Relaxed surfaces of KNaSmNbO5 (P4/nmm)

Miller indices refer to the conventional cell with roughly a = 5.7 Å, c = 8.2 Å. A slab's termination, or an adsorbate's site, needn't be the most stable one. Unless it was free, the lattice is the bulk crystal's, which may come from another functional.

A (112) slab (6 K, 6 Na, 6 Nb, 30 O and 6 Sm atoms), relaxed in r2SCAN with the first 18 atoms held:
54
Lattice="8.0397 0 0 0 11.5043 0 0 0 23.7847" pbc="T T F"
O 4.02 4.686 9.405
O 0 7.937 9.563
O 4.02 7.728 9.776
O 2.159 11.229 10.178
O 5.88 11.229 10.178
Nb 4.02 0.15 10.593
K 2.01 3.076 10.642
K 6.03 3.076 10.642
Na 0 5.902 10.593
Sm 2.01 8.829 10.642
Sm 6.03 8.829 10.642
Na 0 0.251 10.692
Nb 4.02 6.003 10.692
O 2.159 6.428 11.107
O 5.88 6.428 11.107
O 4.02 9.929 11.508
O 0 9.72 11.722
O 4.02 1.467 11.879
O 0 7.642 6.612
O 4.02 10.953 6.864
O 1.664 2.365 7.065
O 6.375 2.365 7.064
O 0.001 10.843 7.273
Na 4.019 2.988 7.618
Na 4.02 8.879 7.621
Sm 2.17 0.094 7.797
Sm 5.87 0.094 7.798
Nb 0 2.856 7.795
Nb 0 8.948 7.837
K 1.878 6.229 7.882
K 6.162 6.228 7.883
O 1.906 9.221 8.253
O 6.134 9.222 8.253
O 0 4.585 8.454
O 4.02 1.215 8.964
O 8.038 1.85 9.301
O 0 4.307 11.988
O 4.02 4.938 12.321
O 0.001 1.571 12.83
O 1.906 8.436 13.032
O 6.134 8.436 13.031
Nb 0 8.71 13.448
K 1.878 11.428 13.403
K 6.163 11.43 13.402
Nb 0.001 3.299 13.492
Sm 2.17 6.059 13.487
Sm 5.871 6.059 13.487
Na 4.019 3.166 13.668
Na 4.02 8.779 13.663
O 0 6.815 14.013
O 1.665 3.789 14.222
O 6.376 3.788 14.222
O 4.02 6.705 14.42
O 0 10.016 14.673

A (112) slab with OH added as an adsorbate (1 H, 6 K, 6 Na, 6 Nb, 31 O and 6 Sm atoms, net moment 1 μB), relaxed in r2SCAN with the first 17 atoms held:
56
Lattice="8.0397 0 0 0 11.5043 0 0 0 23.7847" pbc="T T F"
O 0 7.642 6.612
O 4.02 10.953 6.864
O 1.664 2.365 7.065
O 6.375 2.365 7.064
O 0.001 10.843 7.273
Na 4.019 2.988 7.618
Na 4.02 8.879 7.621
Sm 2.17 0.094 7.797
Sm 5.87 0.094 7.798
Nb 0 2.856 7.795
Nb 0 8.948 7.837
K 1.878 6.229 7.882
K 6.162 6.228 7.883
O 1.906 9.221 8.253
O 6.134 9.222 8.253
O 4.02 1.215 8.964
O 8.038 1.85 9.301
O 0.001 4.596 8.421
O 4.021 4.805 9.016
O 0 7.999 9.578
O 4.02 7.749 9.706
O 2.192 11.231 10.176
O 5.848 11.232 10.176
Na 0 5.825 10.322
Nb 4.021 5.961 10.439
Sm 1.999 8.852 10.62
Sm 6.042 8.854 10.622
Nb 4.02 0.178 10.691
K 2.015 2.979 10.718
K 6.027 2.976 10.723
Na 0.001 0.201 10.752
O 2.146 6.327 10.871
O 5.895 6.328 10.873
O 4.02 9.934 11.575
O 0 9.689 11.774
O 4.018 1.404 12.069
O 4.02 4.907 12.109
O 0.001 4.604 12.249
O 0.002 1.729 12.396
O 1.879 8.25 12.958
O 6.162 8.251 12.959
Sm 1.888 5.856 13.148
Sm 6.154 5.855 13.149
Nb 0.001 8.65 13.447
Na 4.02 8.553 13.482
Nb 0.002 3.118 13.585
K 1.767 0.135 13.728
K 6.277 0.141 13.743
Na 4.02 3.302 13.747
O 1.742 3.71 14.073
O 6.3 3.704 14.069
O 4.021 6.219 14.079
O 0 6.776 14.091
O 0.001 9.901 14.718
O 0.007 1.672 15.079
H 0.017 1.939 16

A (112) slab with O added as an adsorbate (6 K, 6 Na, 6 Nb, 31 O and 6 Sm atoms), relaxed in r2SCAN with the first 17 atoms held:
55
Lattice="8.0397 0 0 0 11.5043 0 0 0 23.7847" pbc="T T F"
O 0 7.642 6.612
O 4.02 10.953 6.864
O 1.664 2.365 7.065
O 6.375 2.365 7.064
O 0.001 10.843 7.273
Na 4.019 2.988 7.618
Na 4.02 8.879 7.621
Sm 2.17 0.094 7.797
Sm 5.87 0.094 7.798
Nb 0 2.856 7.795
Nb 0 8.948 7.837
K 1.878 6.229 7.882
K 6.162 6.228 7.883
O 1.906 9.221 8.253
O 6.134 9.222 8.253
O 4.02 1.215 8.964
O 8.038 1.85 9.301
O 0 4.596 8.411
O 4.016 4.806 9
O -0.001 7.977 9.564
O 4.024 7.75 9.703
O 2.189 11.231 10.183
O 5.852 11.227 10.184
Na 0.004 5.867 10.376
Nb 4.019 5.942 10.455
K 2.127 3.027 10.578
K 5.921 3.042 10.589
Sm 2.009 8.807 10.622
Sm 6.032 8.806 10.62
Nb 4.021 0.175 10.679
Na 0.002 0.209 10.776
O 5.868 6.338 10.954
O 2.174 6.353 10.953
O 4.018 9.952 11.596
O 0.001 9.64 11.759
O 0.029 4.28 11.881
O 4.014 4.803 12.031
O 4.024 1.384 12.068
O 0.015 1.437 12.72
O 1.902 8.279 12.982
O 6.137 8.279 12.977
Nb 0.008 3.178 13.339
Sm 2.135 5.872 13.317
Sm 5.9 5.875 13.317
Nb -0.001 8.562 13.417
Na 4.021 8.776 13.53
K 1.873 11.362 13.486
K 6.176 11.372 13.475
Na 4.019 3.229 13.771
O 8.038 6.62 13.88
O 1.643 3.63 14.107
O 6.393 3.626 14.072
O 4.019 6.795 14.241
O 4.018 5.415 14.73
O 8.037 9.821 14.691

A (112) slab with O added as an adsorbate (6 K, 6 Na, 6 Nb, 31 O and 6 Sm atoms), relaxed in r2SCAN with the first 17 atoms held:
55
Lattice="8.0397 0 0 0 11.5043 0 0 0 23.7847" pbc="T T F"
O 0 7.642 6.612
O 4.02 10.953 6.864
O 1.664 2.365 7.065
O 6.375 2.365 7.064
O 0.001 10.843 7.273
Na 4.019 2.988 7.618
Na 4.02 8.879 7.621
Sm 2.17 0.094 7.797
Sm 5.87 0.094 7.798
Nb 0 2.856 7.795
Nb 0 8.948 7.837
K 1.878 6.229 7.882
K 6.162 6.228 7.883
O 1.906 9.221 8.253
O 6.134 9.222 8.253
O 4.02 1.215 8.964
O 8.038 1.85 9.301
O 0.001 4.588 8.446
O 4.023 4.819 8.961
O 8.037 7.972 9.566
O 4.043 7.738 9.693
O 2.179 11.23 10.174
O 5.838 11.223 10.185
Na 0.011 5.83 10.406
Nb 4.028 5.919 10.436
K 2.094 3.033 10.608
K 5.977 2.998 10.639
Sm 2.013 8.821 10.616
Sm 6.023 8.811 10.605
Nb 4.003 0.165 10.68
Na 8.028 0.199 10.756
O 2.186 6.37 10.913
O 5.876 6.33 10.95
O 4.012 9.941 11.592
O 8.035 9.66 11.752
O 4.004 4.726 11.966
O 4.004 1.368 12.078
O 0.217 4.393 12.134
O 7.829 1.566 12.591
O 1.879 8.277 12.958
O 6.129 8.324 12.976
Sm 2.084 5.962 13.223
Sm 5.897 5.952 13.275
Nb 8.026 8.619 13.43
K 6.084 11.303 13.412
Nb 7.984 3.145 13.491
Na 4.105 3.125 13.609
Na 3.99 8.627 13.62
K 1.775 0.075 13.657
O 8.019 6.719 13.974
O 1.874 3.607 14.102
O 6.305 3.691 14.059
O 3.994 6.471 14.151
O 8.028 9.912 14.674
O 1.212 2.595 14.964

A (112) slab with O added as an adsorbate (6 K, 6 Na, 6 Nb, 31 O and 6 Sm atoms, net moment 2 μB), relaxed in r2SCAN with the first 17 atoms held:
55
Lattice="8.0397 0 0 0 11.5043 0 0 0 23.7847" pbc="T T F"
O 0 7.642 6.612
O 4.02 10.953 6.864
O 1.664 2.365 7.065
O 6.375 2.365 7.064
O 0.001 10.843 7.273
Na 4.019 2.988 7.618
Na 4.02 8.879 7.621
Sm 2.17 0.094 7.797
Sm 5.87 0.094 7.798
Nb 0 2.856 7.795
Nb 0 8.948 7.837
K 1.878 6.229 7.882
K 6.162 6.228 7.883
O 1.906 9.221 8.253
O 6.134 9.222 8.253
O 4.02 1.215 8.964
O 8.038 1.85 9.301
O 0 4.59 8.439
O 4.025 4.82 8.953
O 8.038 7.976 9.567
O 4.035 7.742 9.693
O 2.184 11.23 10.179
O 5.842 11.224 10.183
Na 0.007 5.841 10.389
Nb 4.027 5.922 10.427
K 2.092 3.024 10.619
K 5.955 3.009 10.617
Sm 2.013 8.819 10.615
Sm 6.024 8.814 10.611
Nb 4.012 0.167 10.684
Na 8.032 0.194 10.755
O 5.873 6.335 10.935
O 2.183 6.359 10.913
O 4.012 9.945 11.601
O 8.036 9.658 11.758
O 4.016 4.729 11.961
O 4.013 1.374 12.077
O 0.122 4.366 12.069
O 7.922 1.538 12.622
O 1.885 8.283 12.962
O 6.128 8.302 12.969
Sm 2.104 5.947 13.227
Sm 5.895 5.933 13.261
Nb 8.023 8.593 13.426
Nb 7.986 3.168 13.467
K 6.134 11.352 13.501
Na 4.042 3.143 13.639
Na 4.003 8.62 13.621
K 1.821 11.427 13.561
O 8.026 6.688 13.948
O 1.779 3.68 14.062
O 6.306 3.675 14.08
O 4.001 6.467 14.154
O 8.021 9.862 14.688
O 0.855 2.062 15.08

A (112) slab (6 K, 6 Na, 6 Nb, 30 O and 6 Sm atoms), relaxed in r2SCAN with the first 17 atoms held:
54
Lattice="8.0397 0 0 0 11.5043 0 0 0 23.7847" pbc="T T F"
O 0 7.642 6.612
O 4.02 10.953 6.864
O 1.664 2.365 7.065
O 6.375 2.365 7.064
O 0.001 10.843 7.273
Na 4.019 2.988 7.618
Na 4.02 8.879 7.621
Sm 2.17 0.094 7.797
Sm 5.87 0.094 7.798
Nb 0 2.856 7.795
Nb 0 8.948 7.837
K 1.878 6.229 7.882
K 6.162 6.228 7.883
O 1.906 9.221 8.253
O 6.134 9.222 8.253
O 4.02 1.215 8.964
O 8.038 1.85 9.301
O 0 4.594 8.421
O 4.02 4.817 8.958
O 0 7.98 9.568
O 4.02 7.744 9.691
O 2.188 11.231 10.189
O 5.852 11.23 10.189
Na 0 5.856 10.367
Nb 4.02 5.929 10.427
K 2.118 3.028 10.567
K 5.922 3.029 10.568
Sm 2.012 8.815 10.617
Sm 6.028 8.815 10.617
Nb 4.02 0.167 10.685
Na 0 0.231 10.808
O 2.178 6.346 10.925
O 5.862 6.346 10.926
O 4.02 9.947 11.605
O 0 9.655 11.762
O 0.001 4.258 11.878
O 4.019 4.734 11.97
O 4.019 1.375 12.078
O 0 1.473 12.8
O 1.902 8.289 12.968
O 6.138 8.289 12.969
Sm 2.142 5.91 13.255
Sm 5.897 5.91 13.256
Nb 0 3.223 13.38
Nb 0 8.57 13.42
K 1.877 11.334 13.476
K 6.163 11.333 13.476
Na 4.02 3.154 13.648
Na 4.02 8.598 13.629
O 0 6.649 13.89
O 1.666 3.696 14.107
O 6.373 3.697 14.106
O 4.019 6.45 14.19
O 0 9.827 14.698

A (112) slab with O2H added as an adsorbate (1 H, 6 K, 6 Na, 6 Nb, 32 O and 6 Sm atoms, net moment 1 μB), relaxed in r2SCAN with the first 17 atoms held:
57
Lattice="8.0397 0 0 0 11.5043 0 0 0 23.7847" pbc="T T F"
O 0 7.642 6.612
O 4.02 10.953 6.864
O 1.664 2.365 7.065
O 6.375 2.365 7.064
O 0.001 10.843 7.273
Na 4.019 2.988 7.618
Na 4.02 8.879 7.621
Sm 2.17 0.094 7.797
Sm 5.87 0.094 7.798
Nb 0 2.856 7.795
Nb 0 8.948 7.837
K 1.878 6.229 7.882
K 6.162 6.228 7.883
O 1.906 9.221 8.253
O 6.134 9.222 8.253
O 4.02 1.215 8.964
O 8.038 1.85 9.301
O 0.001 4.592 8.438
O 4.003 4.856 8.931
O 0 8.012 9.595
O 4.019 7.761 9.713
O 2.195 11.223 10.189
O 5.856 11.214 10.175
Na 0.005 5.849 10.388
Nb 4.013 5.911 10.437
Sm 2.035 8.809 10.614
Sm 6.003 8.81 10.616
Nb 4.034 0.173 10.665
Na 8.035 0.186 10.725
K 2.035 2.998 10.685
K 6.016 3.019 10.706
O 5.858 6.339 10.922
O 2.177 6.379 10.947
O 4.019 9.948 11.607
O 8.036 9.683 11.841
O 4.002 4.683 11.922
O 4.04 1.374 12.06
O 0.03 4.477 12.141
O 0.057 1.64 12.464
O 1.847 8.336 13.026
O 6.175 8.289 12.973
Sm 5.94 5.854 13.235
Sm 2.086 5.869 13.251
K 1.942 11.463 13.273
K 6.168 0.09 13.48
Nb 0.016 3.172 13.494
Nb 8.02 8.609 13.471
Na 4.027 8.583 13.625
Na 4 3.175 13.726
O 6.308 3.665 14.05
O 8.03 6.757 13.972
O 1.712 3.699 14.132
O 4.021 6.421 14.088
O 7.904 9.89 14.877
O 7.756 1.554 15.179
H 0.19 10.727 15.324
O 0.738 0.756 15.459
